Relaxed crystal structures

HgWO4 (I41/amd), relaxed in r2SCAN:
{"group": "I4_1/amd", "origin": 2, "cell": {"a": 7.17, "c": 7.032}, "sites": [["Hg", "4a", 0, 0.75, 0.125], ["W", "4b", 0, 0.25, 0.375], ["O", "16h", 0, 0.0506, 0.2242]]}

BiTaO4 (I41/amd), relaxed in r2SCAN:
{"group": "I4_1/amd", "origin": 2, "cell": {"a": 7.453, "c": 6.802}, "sites": [["Bi", "4a", 0, 0.75, 0.125], ["Ta", "4b", 0, 0.25, 0.375], ["O", "16h", 0, 0.0602, 0.1994]]}
